Relaxed structures: CaNi on amorphous HfO2

The learned potential PET-MAD made the oxide and the electrode by melting and quenching. DFT then relaxed the atoms toward forces of 0.1 eV/Å.

A periodic stack of oxide and electrode (Ca23Hf42Ni22O84), relaxed in r2SCAN:
171
Lattice="10.5 0 0 0 10.5 0 0 0 25.1535" pbc="T T T"
Hf 1.257 0.237 0.094
O 8.291 2.75 0.138
Hf 4.823 0.012 0.17
Hf 3.41 5.401 0.184
O 9.891 9.712 0.22
O 6.595 9.028 0.684
Hf 6.36 6.804 0.795
O 0.671 2.018 1.101
O 10.102 7.407 1.201
O 5.094 5.349 1.483
O 4.031 9.267 1.472
O 10.48 4.486 1.603
O 2.8 4.114 1.676
O 2.849 6.699 1.832
O 1.369 9.707 1.895
O 8.329 0.346 1.987
O 5.44 0.89 2.026
O 7.849 6.069 2.152
Hf 9.863 9.218 2.306
Hf 9.77 6.021 2.607
Hf 1.285 3.155 2.656
O 5.805 7.544 2.722
Hf 6.36 9.519 2.662
Hf 2.888 8.559 2.894
Hf 3.861 5.32 3.148
O 8.181 8.441 3.255
Hf 4.29 1.372 3.596
O 2.283 1.572 3.577
O 0.335 7.581 3.63
O 4.547 3.363 3.653
Hf 8.481 1.295 3.888
O 10.175 2.84 3.903
O 10.076 10.487 3.927
O 4.583 9.789 3.96
O 1.971 4.605 4.114
Hf 7.195 6.789 4.072
O 7.418 2.978 4.254
O 3.478 7.057 4.321
O 7.015 0.077 4.381
O 5.674 5.497 4.518
O 8.864 5.567 4.493
O 1.998 9.526 4.607
Hf 0.956 0.853 5.164
Hf 5.697 3.578 5.387
O 5.072 1.559 5.494
O 6.186 7.89 5.51
Hf 0.873 8.059 5.522
Hf 8.993 3.748 5.564
O 9.379 1.645 5.914
Hf 5.627 9.956 5.906
Hf 2.003 4.407 6.085
Hf 4.466 6.902 6.075
O 4.02 4.693 6.248
O 1.746 2.397 6.27
O 1.859 6.569 6.471
O 9.712 7.884 6.566
O 7.28 3.721 6.684
O 0.709 10.007 6.716
O 10.498 4.395 6.765
O 4.131 8.751 6.773
O 7.237 10.047 7.112
Hf 9.218 9.631 7.576
Ca 7.021 1.986 8.312
Ca 0.297 2.38 8.294
Ca 0.067 6.309 8.29
Ca 2.47 9.53 8.287
Ca 6.295 9.216 9.085
Ni 8.772 0.504 9.784
Ni 9.366 8.634 9.778
Ca 7.507 6.202 10.134
Ni 0.521 10.441 10.341
Ni 1.085 8.151 10.478
Ni 10.134 2.083 10.87
Ni 7.886 2.515 10.906
Ni 9.45 4.378 10.854
Ni 6.676 0.526 11.188
Ca 3.717 0.845 11.183
Ni 9.995 6.726 11.157
Ca 3.798 7.476 11.229
Ca 5.283 3.884 11.481
Ni 6.349 8.718 11.628
Ca 1.499 4.235 11.677
Ni 1.94 9.543 12.056
Ni 1.031 1.156 12.429
Ca 8.971 9.868 12.364
Ni 7.725 4.276 12.464
Ni 6.536 2.116 12.892
Ni 9.758 5.411 13.036
Ca 9.42 2.7 13.579
Ca 7.291 6.763 13.557
Ni 4.369 1.997 13.737
Ca 1.066 7.568 13.841
Ni 2.633 0.33 13.92
Ca 5.096 9.658 13.903
Ni 1.968 2.6 14.033
Ni 6.68 4.088 14.494
Ca 3.897 4.581 14.728
Ni 0.864 4.684 14.654
Ca 0.537 0.633 15.634
Ni 3.278 1.786 15.799
Ca 6.304 1.827 15.866
Ni 1.571 3.182 16.42
Ca 9.096 4.874 16.377
Ca 8.339 8.636 16.982
Ca 5.93 6.5 17.319
Ca 1.775 5.982 17.357
O 8.213 6.533 17.788
Ca 2.926 9.991 17.757
O 5.434 1.418 17.972
Hf 3.871 2.815 18.084
O 8.264 0.003 18.308
O 6.351 8.555 18.522
O 10.464 5.093 18.623
Hf 0.947 3.329 18.902
O 2.725 4.524 18.954
Hf 6.375 0.074 19.052
Hf 10.012 0.007 19.236
O 2.781 1.751 19.4
O 5.258 6.232 19.409
Hf 9.002 6.108 19.568
O 10.164 1.933 19.725
O 1.506 9.938 19.714
O 8.041 4.415 19.893
O 4.953 3.659 19.998
O 9.718 8.355 19.951
O 4.571 9.867 19.986
Hf 5.802 7.857 20.399
O 6.717 1.405 20.505
Hf 3.794 5.326 20.493
Hf 1.198 8.14 20.714
Hf 6.699 3.401 20.837
Hf 3.033 0.388 20.893
O 0.914 3.578 21.067
O 1.999 6.331 21.052
O 6.914 9.509 21.092
O 7.622 7.046 21.18
O 9.648 0.126 21.328
O 9.948 5.951 21.485
O 4.493 7.082 21.754
O 2.678 9.057 21.776
Hf 10.379 1.988 21.885
Hf 8.73 8.832 21.948
O 4.407 1.433 22.155
O 3.207 4.301 22.171
O 1.779 1.382 22.29
Hf 6.287 0.519 22.402
O 6.673 4.676 22.444
Hf 1.094 5.046 22.424
O 0.214 8.371 22.465
O 7.18 2.345 22.646
O 9.566 3.672 22.897
Hf 8.42 5.739 22.866
Hf 3.213 2.633 23.314
Hf 3.557 8.027 23.317
O 7.947 10.185 23.328
O 4.899 9.583 23.498
O 8.663 7.602 23.633
O 2.158 6.469 23.937
O 10.189 1.387 24.039
O 1.621 3.693 24.11
O 10.243 5.626 24.13
Hf 6.603 3.503 24.231
Hf 0.215 7.654 24.409
O 1.908 8.988 24.43
O 4.582 3.708 24.46
O 6.291 1.232 24.602
O 7.33 5.373 24.733
O 4.71 6.903 24.661
O 3.133 1.097 24.881
Hf 10.207 3.458 24.922
Hf 8.373 0.677 25.02

A periodic stack of oxide and electrode (Ca23Hf42Ni22O84), relaxed in r2SCAN:
171
Lattice="10.5 0 0 0 10.5 0 0 0 24.07" pbc="T T T"
O 0.469 0.927 0.035
Hf 5.465 3.093 0.075
O 4.437 1.156 0.254
O 9.64 7.44 0.45
O 6.35 8.608 0.358
Hf 7.365 10.394 0.352
Hf 2.596 7.336 0.741
O 3.843 9.099 0.666
O 7.072 1.931 0.858
O 1.106 5.633 1.038
O 9.3 9.906 1.275
O 4.091 3.116 1.676
O 2.206 0.918 1.784
O 9.598 3.179 1.841
O 6.934 6.828 1.848
O 6.239 4.135 1.931
Hf 0.058 1.137 2.008
Hf 5.289 8.302 2.137
O 4 6.627 2.187
O 6.312 10.171 2.198
Hf 4.117 1.086 2.288
O 1.655 8.151 2.366
Hf 10.13 8.176 2.369
Hf 7.641 2.846 2.693
Hf 0.303 4.65 2.676
Hf 4.375 4.771 2.81
O 9.503 6.192 2.785
O 2.378 4.542 3.296
O 3.897 9.706 3.261
O 8.703 1.128 3.359
O 0.427 10.171 3.394
O 0.625 2.384 3.701
Hf 7.566 6.387 3.732
O 8.602 8.477 3.709
O 6.087 1.574 3.881
O 6.162 8.111 3.987
O 3.451 2.1 4.085
O 8.107 4.324 4.052
Hf 7.171 10.055 4.062
Hf 2.111 9.134 4.301
O 5.514 5.206 4.432
O 0.553 7.59 4.53
O 0.393 4.776 4.893
Hf 2.037 3.285 4.984
Hf 10.176 1.062 5.08
Hf 4.709 1.246 5.414
O 8.491 6.561 5.535
O 2.894 7.714 5.607
O 8.597 10.234 5.59
Hf 9.573 8.377 5.707
O 5.956 10.106 5.748
O 3.326 10.267 5.738
O 0.642 9.842 5.83
Hf 1.403 6.271 6.014
O 9.141 2.467 6.146
Hf 8.925 4.52 6.079
O 2.907 4.781 6.196
O 1.279 1.93 6.262
Hf 5.248 4.824 6.418
O 4.729 2.801 6.54
Hf 4.568 8.613 6.535
O 5.278 6.769 6.947
O 7.106 4.41 7
O 0.101 7.37 7.207
Ca 7.362 0.283 7.446
Ca 1.988 0.011 7.56
Ca 10.381 2.289 8.138
Ni 10.373 5.446 8.089
Ca 2.551 4.326 8.68
Ni 4.465 9.454 8.919
Ca 9.402 8.274 8.955
Ca 5.849 7.067 9.164
Ca 7.65 3.825 9.279
Ni 8.553 0.48 9.776
Ni 6.522 9.935 9.931
Ni 0 4.172 10.037
Ni 2.704 0.1 10.145
Ni 0.36 0.157 10.052
Ca 4.825 1.708 10.118
Ca 2.174 7.791 10.095
Ni 1.471 2.277 10.386
Ni 9.547 2.101 10.957
Ni 1.583 5.117 11.52
Ni 7.258 1.061 11.693
Ca 9.395 5.964 11.712
Ca 4.349 4.779 11.958
Ca 9.132 9.476 12.136
Ca 5.091 9.337 12.159
Ni 0.183 3.441 12.399
Ca 1.992 1.143 12.754
Ni 5.416 1.822 13.017
Ni 9.394 1.354 13.191
Ca 7.692 3.547 13.165
Ni 2.056 4.274 13.732
Ni 5.96 6.384 13.773
Ca 1.511 7.326 13.776
Ni 10.394 4.998 14.123
Ni 3.894 3.036 14.479
Ni 3.896 5.498 14.472
Ni 10.466 10.184 14.522
Ni 4.206 0.659 14.585
Ca 7.148 0.285 14.832
Ni 2.236 10.113 15.061
Ca 0.126 2.425 15.354
Ca 8.455 6.735 15.352
Ca 4.469 8.11 15.418
Ca 5.725 4.475 16.155
Hf 3.554 1.684 16.71
Ca 1.881 4.968 16.725
O 7.633 5.473 17.059
O 6.798 10.41 17.163
O 1.688 2.539 17.277
O 9.083 2.651 17.593
Ca 2.065 9.157 17.609
O 5.483 2.509 17.681
O 4.185 8.151 17.7
O 3.751 0.241 18.134
O 4.699 5.135 18.12
Hf 7.353 1.555 18.223
O 0.014 4.918 18.29
O 0.543 0.098 18.441
Hf 8.566 4.55 18.401
Hf 5.394 9.704 18.399
O 2.156 6.468 18.495
Hf 0.294 2.008 18.627
Hf 4.037 6.71 19.144
O 9.359 7.816 19.146
O 6.092 7.97 19.379
O 7.219 3.279 19.466
Hf 5.089 3.696 19.456
O 8.893 0.919 19.58
Hf 0.409 6.414 19.616
O 6.274 0.562 19.703
O 1.334 8.399 19.843
Hf 10.019 9.607 19.891
O 3.606 2.604 20.055
O 8.616 5.593 20.193
O 0.791 2.535 20.43
Hf 7.656 7.503 20.443
O 3.621 5.08 20.516
O 6.06 5.193 20.684
O 8.28 9.323 21.003
O 1.028 5.292 21.09
O 3.949 7.576 21.129
Hf 7.443 1.008 21.377
Hf 2.444 3.529 21.388
O 8.82 2.695 21.608
O 0.443 10.228 21.606
Hf 7.594 4.267 21.732
Hf 1.974 8.38 21.751
O 10.385 7.612 21.896
O 6.33 2.586 22.133
Hf 4.706 5.707 22.215
O 6.537 7.338 22.174
O 3.353 9.784 22.228
Hf 0.046 1.876 22.341
O 2.215 1.784 22.465
O 6.278 10.362 22.627
Hf 5.009 8.767 22.837
O 8.778 0.555 22.934
O 3.879 3.996 22.913
O 8.758 5.493 22.933
O 2.129 6.677 22.928
O 0.599 3.707 22.979
Hf 0.303 5.672 23.096
Hf 9.843 9.217 23.215
O 6.329 4.884 23.336
Hf 2.539 0.378 23.818
O 4.456 6.953 23.763
O 1.415 8.962 23.796
Hf 7.665 6.963 24

A periodic stack of oxide and electrode (Ca23Hf42Ni22O84), relaxed in r2SCAN:
171
Lattice="10.5 0 0 0 10.5 0 0 0 24.3097" pbc="T T T"
O 0.941 1.21 0.134
Hf 1.005 4.832 0.549
O 7.918 3.158 0.75
Hf 5.949 10.028 0.72
O 9.879 6.135 1.147
O 1.899 6.729 1.132
O 4.167 0.485 1.212
Hf 9.682 1.423 1.246
O 7.128 5.925 1.25
O 4.595 3.273 1.313
O 4.449 6.931 1.433
O 7.36 8.461 1.432
O 9.777 9.84 1.431
O 10.267 3.482 1.493
O 2.045 9.697 1.522
Hf 0.598 8.318 1.666
Hf 6.272 2.287 1.803
O 7.436 0.543 1.891
O 2.341 4.398 2.072
Hf 8.628 4.781 2.084
O 5.318 9.244 2.562
Hf 6.123 7.253 2.702
Hf 3.103 6.17 2.938
Hf 3.47 9.989 2.964
O 7.511 3.208 3.18
Hf 8.409 9.715 3.171
O 2.299 1.21 3.267
Hf 3.471 2.94 3.299
O 2.231 8.185 3.289
O 9.639 1.122 3.37
O 5.101 1.561 3.436
O 10.068 8.324 3.413
O 6.885 5.654 3.739
O 4.372 4.691 3.797
O 9.474 5.177 3.907
O 4.57 7.183 4.143
O 7.537 8.104 4.103
O 1.671 5.997 4.385
O 7.496 0.454 4.686
Hf 0.925 1.401 4.735
O 1.93 3.33 4.722
Hf 8.196 2.38 4.812
Hf 0.997 7.987 4.926
O 3.876 9.886 4.982
Hf 8.198 6.375 5.132
Hf 5.787 4.599 5.34
Hf 0.504 4.682 5.367
O 0.813 9.988 5.356
Hf 5.41 0.73 5.452
O 10.045 2.769 5.486
O 6.403 2.547 5.789
O 7.828 4.493 5.865
O 10.161 6.695 5.966
Hf 4.594 8.029 6.005
O 6.258 6.605 6.231
O 2.494 7.943 6.279
O 5.856 9.475 6.506
Hf 3.092 2.969 6.616
O 4.616 4.337 6.978
Ca 2.434 10.215 7.024
O 1.491 4.526 7.137
O 4.378 1.37 7.163
Ca 1.205 6.862 8.017
Ca 6.211 2.83 8.079
Ca 6.94 8.17 8.149
Ca 9.346 0.617 8.985
Ca 4.466 5.538 9.036
Ca 4.687 0.194 9.445
Ca 1.198 3.752 9.38
Ni 3.868 8.035 9.358
Ni 9.266 8.444 9.731
Ni 7.428 9.771 10.399
Ni 6.926 1.544 10.527
Ni 4.934 2.939 10.478
Ni 10.417 6.55 10.466
Ni 2.189 6.271 10.738
Ni 5.819 8.079 10.762
Ca 1.326 9.11 10.826
Ca 7.993 4.565 11.167
Ni 3.686 7.791 11.697
Ni 0.527 4.807 11.905
Ca 2.617 2.014 12.27
Ca 8.574 7.897 12.339
Ni 6.081 2.547 12.403
Ca 4.51 4.951 12.48
Ca 8.924 1.497 12.798
Ca 5.744 10.238 12.879
Ni 5.584 7.358 13.018
Ni 2.897 9.351 13.194
Ca 1.418 6.687 13.506
Ni 9.348 4.91 13.682
Ni 0.483 3.326 13.764
Ni 7.304 6.001 13.925
Ni 7.238 3.683 13.99
Ni 3.486 0.648 14.439
Ni 5.12 2.384 14.573
Ni 8.692 9.559 14.606
Ni 6.928 8.187 14.661
Ca 0.871 0.016 15.275
Ca 4.149 8.389 15.494
Ca 2.504 3.347 15.655
Ca 5.692 5.075 15.773
Ca 9.247 3.344 16.043
Ca 9.008 7.016 16.166
Ca 6.874 0.189 16.396
Ni 4.308 0.944 16.461
O 4.139 4.558 17.463
O 0.782 6.964 17.665
O 0.641 10.446 17.729
O 1.075 3.352 17.784
O 9.268 4.996 17.878
O 6.524 6.378 17.909
O 3.983 7.96 17.863
Hf 4.684 2.627 18.115
O 6.814 3.055 18.051
O 8.897 8.376 18.261
O 6.153 9.659 18.455
Hf 0.725 5.18 18.587
Hf 0.382 8.634 18.613
Hf 4.104 9.876 18.601
Hf 0.791 1.648 18.827
Hf 7.503 4.832 18.82
Hf 4.312 6.157 18.759
O 3.005 1.413 18.996
O 9.286 1.711 19.081
Hf 7.138 8.071 19.081
O 2.563 5.596 19.594
O 2.104 9.216 19.644
Hf 7.399 1.918 19.812
O 5.523 4.873 19.813
O 5.316 1.933 19.96
O 7.924 6.292 20.296
O 5.382 7.341 20.323
O 0.261 5.049 20.522
O 7.618 3.691 20.636
O 0.026 7.836 20.564
O 1.321 2.199 20.733
O 4.441 10.123 20.767
O 7.326 9.031 20.895
Hf 3.471 1.608 21.033
O 3.536 3.669 21.504
O 7.509 1.112 21.631
Hf 6.339 5.454 21.559
Hf 1.512 8.887 21.561
O 10.338 10.368 21.605
Hf 2.154 5.16 21.669
Hf 9.617 6.312 21.722
Hf 5.444 8.763 21.79
O 2.857 7.224 21.878
O 2.235 0.212 22.079
Hf 8.56 9.924 22.323
Hf 0.407 1.875 22.538
O 9.489 3.182 22.567
O 8.04 5.596 22.809
O 5.927 3.895 22.854
O 5.769 6.905 22.933
O 0.638 5.883 22.952
O 9.12 7.984 22.954
O 3.797 1.632 23.133
Hf 7.632 2.642 23.075
O 1.627 3.493 23.313
O 6.848 9.211 23.372
O 3.248 5.343 23.58
O 4.325 9.132 23.645
O 8.95 0.955 23.692
Hf 4.103 3.488 23.652
O 1.678 8.689 23.656
Hf 3.29 7.312 24.008
Hf 2.692 0.095 24.116
Hf 7.54 7.203 24.058
O 6.252 1.426 24.199

A periodic stack of oxide and electrode (Ca23Hf42Ni22O84), relaxed in r2SCAN:
171
Lattice="10.5 0 0 0 10.5 0 0 0 24.7889" pbc="T T T"
O 10.098 0.421 0.024
O 9.572 8.447 0.174
O 5.285 0.36 0.277
Hf 3.773 1.914 0.37
Hf 3.605 7.252 0.384
O 1.825 1.333 0.683
Hf 7.919 7.275 0.806
O 9.356 2.943 0.947
O 9.701 6.067 1.024
O 7.797 10.282 1.224
O 4.682 5.819 1.275
O 2.011 6.386 1.272
O 6.165 2.943 1.478
O 3.763 8.896 1.522
O 7.367 5.365 1.73
O 3.445 3.374 1.754
O 1.276 9.507 1.806
Hf 7.877 1.81 1.862
O 6.261 7.886 1.871
Hf 5.693 9.853 1.936
Hf 9.81 9.604 2.088
Hf 9.475 4.548 2.261
O 3.993 0.968 2.368
Hf 2.908 5.122 2.644
O 8.754 7.976 2.639
O 0.822 3.84 2.798
O 9.361 0.815 3.018
Hf 5.857 5.843 3.093
Hf 2.771 10.046 3.137
O 6.483 0.977 3.188
Hf 4.884 2.853 3.309
O 8.316 3.185 3.271
O 4.893 9.553 3.864
O 3.997 6.41 4.041
O 1.692 0.94 4.127
O 9.084 5.555 4.135
O 6.248 4.235 4.334
O 1.528 5.842 4.278
O 10.233 9.222 4.266
Hf 1.343 2.827 4.43
O 3.203 3.791 4.383
Hf 8.384 7.874 4.561
O 6.479 7.212 4.719
O 2.628 8.831 4.873
Hf 9.364 0.552 5.081
O 4.765 1.858 5.119
O 7.779 9.693 5.074
Hf 6.002 0.411 5.172
O 9.975 2.526 5.194
Hf 8.013 3.594 5.211
Hf 4.637 8.047 5.303
Hf 10.494 5.636 5.613
O 7.591 1.697 5.791
Hf 2.942 5.419 5.768
Hf 0.951 8.681 5.98
O 1.32 4.086 6.209
O 9.569 7.42 6.155
O 5.172 9.594 6.518
O 10.4 10.362 6.635
O 9.033 4.62 6.681
O 1.471 6.747 6.651
O 4.205 6.688 6.706
Ca 8.298 6.315 8.147
Ca 0.15 3.518 8.207
Ca 3.731 10.22 8.278
Ca 6.079 2.846 8.522
Ca 4.841 6.538 8.88
Ca 0.089 10.449 8.946
Ca 1.369 7.01 8.982
Ni 3.151 4.187 9.647
Ni 3.853 1.943 10.108
Ni 7.77 4.353 10.347
Ni 9.692 5.717 10.276
Ca 7.294 9.607 10.321
Ni 8.134 2.005 10.444
Ni 1.594 2.494 10.412
Ni 2.88 8.553 10.633
Ni 2.25 0.309 10.782
Ni 9.872 3.439 10.834
Ni 1.281 4.808 10.825
Ni 9.372 7.903 10.821
Ni 7.226 6.648 10.862
Ni 5.972 1.526 11.011
Ni 4.517 10.196 10.997
Ni 3.165 6.278 11.094
Ca 5.15 4.41 11.438
Ni 5.101 7.859 11.356
Ni 0.642 9.228 11.433
Ni 0.972 7.001 11.758
Ca 10.422 1.285 12.361
Ca 9.236 5.567 12.823
Ca 3.381 1.863 12.965
Ca 7.26 2.8 13.211
Ca 2.857 8.909 13.21
Ca 6.087 10.133 13.493
Ca 2.191 5.233 13.655
Ca 5.798 6.596 13.891
Ca 10.058 8.893 14.214
Ni 4.831 3.999 14.467
Ni 5.32 1.897 15.115
Ni 3.761 0.293 15.351
Ni 1.484 0.497 15.723
Ca 9.845 2.513 15.906
Ca 2.96 2.895 16.588
Ca 2.782 8.465 16.753
Ca 6.211 4.114 17.093
Ca 6.872 0.348 17.173
O 9.098 1.354 17.662
O 8.333 4.254 18.078
O 0.923 8.696 18.053
Hf 0.416 0.131 18.153
O 4.058 3.857 18.489
O 6.431 2.204 18.646
O 3.99 7.815 18.55
O 1.959 5.776 18.704
O 6.098 5.722 18.819
O 6.647 9.384 18.971
Hf 8.43 2.562 19.148
O 8.994 7.441 19.105
Hf 4.104 5.902 19.269
Hf 0.574 7.126 19.284
O 4.041 0.446 19.495
Hf 7.985 5.678 19.535
O 9.441 10.139 19.544
Hf 4.709 2.38 19.703
O 10.384 2.586 19.892
Hf 4.849 9.094 19.853
O 1.317 0.44 20.023
Hf 1.359 4.027 20.02
O 10.204 5.343 20.121
Hf 8.059 8.882 20.322
O 8.027 1.489 20.873
O 2.807 2.699 20.886
O 8.055 4.079 20.859
O 4.71 7.09 20.917
O 1.384 7.745 20.898
O 2.972 5.323 20.965
O 7.562 6.937 21.129
Hf 10.09 0.839 21.202
O 5.322 3.608 21.164
Hf 2.789 0.66 21.459
O 6.245 9.107 21.526
O 3.532 9.3 21.477
O 4.984 1.154 21.759
Hf 2.912 7.321 22.037
O 9.077 9.682 22.03
Hf 9.746 4.553 22.143
Hf 6.789 2.501 22.176
O 1.059 0.395 22.611
O 9.922 2.398 22.638
Hf 3.611 4.123 22.588
Hf 6.225 7.108 22.619
O 10.029 6.426 22.711
Hf 5.29 10.132 23.133
O 5.131 5.453 23.193
O 7.081 0.8 23.321
O 7.603 3.643 23.55
O 2.631 5.868 23.502
O 4.52 8.077 23.484
O 3.317 0.272 23.613
O 2.45 2.934 23.72
O 4.995 3.036 23.849
O 1.879 8.155 23.916
Hf 8.479 9.982 23.907
O 0.29 4.449 24.04
O 6.99 8.619 23.991
O 7.322 6.15 24.056
Hf 0.437 2.499 24.37
Hf 0.575 6.438 24.363
Hf 1.527 10.088 24.473
Hf 6.259 4.485 24.738

A periodic stack of oxide and electrode (Ca23Hf42Ni22O84), relaxed in r2SCAN:
171
Lattice="10.5 0 0 0 10.5 0 0 0 24.9259" pbc="T T T"
Hf 5.908 4.188 0.099
Hf 1.19 1.341 0.155
Hf 7.085 7.111 0.264
O 9.712 1.846 0.672
O 7.697 5.231 0.682
Hf 10.442 8.427 0.669
O 1.408 9.903 0.857
Hf 7.888 0.903 0.984
O 5.747 1.409 1.195
O 10.117 4.352 1.317
O 2.134 5.405 1.489
O 4.19 9.536 1.636
O 9.275 9.723 1.589
O 9.41 7.104 1.98
O 1.343 1.947 2.098
O 5.709 4.356 2.095
O 6.733 7.184 2.232
O 1.313 7.749 2.153
O 6.971 9.865 2.163
O 7.832 2.517 2.338
Hf 9.921 2.85 2.622
Hf 2.406 9.311 2.582
Hf 0.566 5.735 2.661
Hf 7.414 5.306 2.909
Hf 5.619 2.535 2.969
Hf 8.214 8.459 3.07
O 3.965 1.093 3.222
Hf 5.371 10.073 3.353
O 9.213 4.662 3.588
O 1.096 3.851 3.671
O 1.423 0.019 3.846
Hf 2.31 2.225 3.857
O 4.031 3.369 4.128
O 3.826 8.868 4.135
O 6.385 1.203 4.304
O 9.423 1.754 4.342
O 6.697 3.887 4.396
O 7.985 6.685 4.394
O 0.471 6.491 4.542
O 6.511 8.897 4.618
O 9.153 9.335 4.632
Hf 0.023 0.266 5.206
O 5.089 6.074 5.384
Hf 7.768 2.38 5.494
Hf 9.463 5.766 5.495
O 1.387 1.893 5.681
Hf 4.92 4.166 5.707
Hf 4.591 7.883 5.737
O 9.245 3.764 6.228
Hf 7.785 9.035 6.261
O 8.245 0.545 6.543
O 6.155 2.886 6.741
O 3.179 4.017 6.715
O 9.143 7.541 6.718
Hf 1.074 3.592 6.839
O 0.696 9.754 6.76
O 3.025 7.683 6.964
O 0.593 5.639 7.123
O 5.959 8.527 7.067
Hf 0.741 7.82 7.31
Ca 2.909 5.688 8.344
Ca 4.681 2.422 8.479
Ca 1.572 0.363 8.61
Ca 8.271 1.259 8.797
Ca 4.537 8.654 8.903
Ni 1.477 3.209 9.182
Ca 10.206 5.344 9.41
Ni 0.828 8.02 9.645
Ni 9.848 9.791 10.025
Ni 4.098 0.514 10.316
Ca 7.936 8.041 10.342
Ni 6.352 10.496 10.277
Ni 2.486 9.299 10.744
Ni 3.116 2.643 10.763
Ni 2.492 6.918 10.818
Ni 2.022 4.654 11.012
Ca 4.975 5.429 11.201
Ca 0.138 1.901 11.263
Ni 8.262 0.065 11.671
Ca 6.118 2.066 12.027
Ni 2.629 0.732 12.098
Ca 0.316 9.079 12.539
Ca 4.819 9.249 12.476
Ca 9.704 4.739 13.066
Ni 9.003 1.58 13.489
Ca 2.823 3.19 13.536
Ca 2.485 6.632 13.618
Ni 7.145 0.219 13.763
Ni 0.895 1.206 13.759
Ni 2.729 10.377 14.253
Ca 7.596 7.691 14.416
Ni 4.883 0.558 14.575
Ni 10.274 2.837 15.014
Ni 10.462 6.972 15.088
Ni 1.513 8.645 15.119
Ni 0.988 4.813 15.208
Ca 9.771 10.356 15.545
Ca 6.869 2.443 15.629
Ni 6.487 9.934 15.825
Ca 2.115 1.695 16.367
Ca 4.068 8.784 16.513
Ca 9.292 4.964 16.77
Ni 8.032 8.772 17.052
O 0.696 0.197 17.448
O 7.042 4.964 17.366
Hf 0.185 7.867 17.549
Ca 2.839 5.906 17.592
O 2.234 8.249 17.909
O 7.101 1.912 18.009
O 0.504 5.942 18.124
Ca 9.524 1.697 18.162
Hf 6.817 6.821 18.154
Hf 6.383 10.474 18.162
O 4.807 7.02 18.431
O 2.721 1.492 18.509
O 8.757 7.527 18.477
O 9.151 3.881 18.911
O 4.263 9.821 18.878
Hf 1.943 10.06 18.889
Hf 6.894 3.687 19
O 4.913 3.592 19.096
O 0.206 8.915 19.348
O 6.662 8.696 19.505
Hf 3.181 2.901 19.748
Hf 0.273 4.733 19.674
O 2.473 4.952 19.66
Hf 8.774 9.309 19.806
O 7.03 5.691 19.914
Hf 4.737 8.305 20.052
O 9.637 0.686 20.158
O 1.002 2.934 20.355
O 1.689 0.027 20.895
O 7.15 3.239 20.995
O 2.866 8.048 21.155
O 3.722 1.869 21.276
O 0.51 6.019 21.259
O 7.498 0.172 21.443
Hf 0.257 1.477 21.504
Hf 2.675 5.92 21.464
O 4.74 6.256 21.485
O 8.818 8.271 21.606
Hf 6.683 5.236 21.794
O 5.462 8.874 21.884
O 2.776 4.173 22.382
Hf 1.924 9.33 22.541
Hf 7.339 1.885 22.552
O 9.362 2.413 22.668
Hf 9.754 6.772 22.741
Hf 7.329 9.159 22.746
O 8.548 5.092 22.76
O 5.654 3.865 22.93
O 6.808 6.974 22.928
Hf 3.971 2.614 23.067
O 0.814 0.45 23.235
O 5.496 1.222 23.334
Hf 4.684 7.504 23.261
O 2.866 6.531 23.474
O 0.608 8.209 23.504
O 3.521 9.227 23.696
O 7.826 0.219 24.027
O 0.195 5.62 24.11
O 1.042 3.19 24.216
Hf 9.483 3.839 24.338
O 8.743 7.924 24.318
O 3.163 1.28 24.474
O 7.524 2.88 24.48
O 5.971 8.81 24.475
Hf 2.183 4.912 24.569
O 5.339 6.145 24.732
Hf 4.72 0.014 24.835
O 3.907 3.777 24.856
